Relaxed crystal structures

Fe3GaGe2 (P6/mmm), relaxed in PBE:
{"group": "P6/mmm", "cell": {"a": 5.009, "c": 4.021}, "sites": [["Fe", "3f", 0.5, 0, 0], ["Ga", "1a", 0, 0, 0], ["Ge", "2d", "1/3", "2/3", 0.5]]}
